Relaxed structures from a DFT study of the hcp Ru(10-10) / 3.5 O atoms per nm² / hcp Ru(10-10) junction

They can include metastable forms and reference structures, such as a clean host or a free molecule. Learned potentials proposed many of the starting structures, and made any amorphous part.

One of the parted halves (O2Ru49, net moment 1.1 μB), relaxed in r2SCAN with the first 20 atoms held:
51
Lattice="6.8862 0 0 3.1517 8.369 0 0 0 36" pbc="T T F"
Ru 5.824 0.837 6.5
Ru 3.7 2.511 6.5
Ru 1.576 4.185 6.5
Ru 6.338 5.858 6.5
Ru 4.214 7.532 6.5
Ru 3.443 0 7.281
Ru 1.319 1.674 7.281
Ru 6.081 3.348 7.281
Ru 3.957 5.021 7.281
Ru 8.719 6.695 7.281
Ru 0 0 8.842
Ru 4.762 1.674 8.842
Ru 2.638 3.348 8.842
Ru 7.4 5.021 8.842
Ru 5.276 6.695 8.842
Ru 2.381 0.837 9.623
Ru 7.143 2.511 9.623
Ru 5.019 4.185 9.623
Ru 2.895 5.858 9.623
Ru 7.657 7.532 9.623
Ru 5.824 0.84 11.185
Ru 3.701 2.509 11.187
Ru 1.576 4.179 11.189
Ru 6.341 5.861 11.179
Ru 4.211 7.535 11.177
Ru 3.436 0.004 11.957
Ru 1.323 1.67 11.967
Ru 6.074 3.36 11.988
Ru 3.955 5.02 11.959
Ru 8.729 6.687 11.986
Ru 4.769 1.657 13.523
Ru 2.646 3.355 13.543
Ru 5.265 6.686 13.549
Ru 0.014 0.001 13.563
Ru 7.386 5.036 13.551
Ru 2.393 0.815 14.322
Ru 7.153 2.535 14.318
Ru 5 4.2 14.32
Ru 2.894 5.832 14.323
Ru 7.641 7.553 14.298
Ru 5.819 0.864 15.817
Ru 1.653 4.131 15.841
Ru 6.317 5.853 15.833
Ru 4.204 7.503 15.826
Ru 3.681 2.52 15.912
Ru 1.333 1.654 16.533
Ru 6.057 3.328 16.536
Ru 8.702 6.792 16.521
Ru 6.632 8.307 16.589
O 2.42 3.111 17.387
O 6.988 6.598 17.585

One of the parted halves (Ru50, net moment 4.7 μB), relaxed in r2SCAN with the first 20 atoms held:
50
Lattice="6.8862 0 0 3.1517 8.369 0 0 0 36" pbc="T T F"
Ru 5.824 0.837 25.306
Ru 3.7 2.511 25.306
Ru 1.576 4.185 25.306
Ru 6.338 5.859 25.306
Ru 4.214 7.532 25.306
Ru 3.443 0 26.086
Ru 1.319 1.674 26.086
Ru 6.081 3.348 26.086
Ru 3.957 5.022 26.086
Ru 8.719 6.695 26.086
Ru 0 0 27.648
Ru 4.762 1.674 27.648
Ru 2.638 3.348 27.648
Ru 7.4 5.022 27.648
Ru 5.276 6.695 27.648
Ru 2.381 0.837 28.428
Ru 7.143 2.511 28.428
Ru 5.019 4.185 28.428
Ru 2.895 5.859 28.428
Ru 7.657 7.532 28.428
Ru 0 -0.001 18.383
Ru 4.762 1.675 18.383
Ru 2.637 3.347 18.382
Ru 7.4 5.023 18.383
Ru 5.275 6.694 18.382
Ru 2.381 0.836 19.073
Ru 7.144 2.511 19.073
Ru 5.019 4.185 19.073
Ru 2.895 5.858 19.072
Ru 7.656 7.532 19.073
Ru 5.824 0.838 20.61
Ru 3.7 2.51 20.61
Ru 8.461 4.185 20.61
Ru 6.338 5.858 20.61
Ru 4.213 7.533 20.61
Ru 3.443 -0.001 21.381
Ru 1.319 1.674 21.382
Ru 6.08 3.348 21.381
Ru 3.957 5.021 21.382
Ru 8.719 6.696 21.382
Ru 0 0 22.966
Ru 4.762 1.674 22.966
Ru 2.637 3.348 22.966
Ru 7.4 5.022 22.966
Ru 5.276 6.695 22.966
Ru 2.381 0.837 23.745
Ru 7.143 2.511 23.745
Ru 5.019 4.185 23.745
Ru 2.895 5.859 23.745
Ru 7.657 7.532 23.745
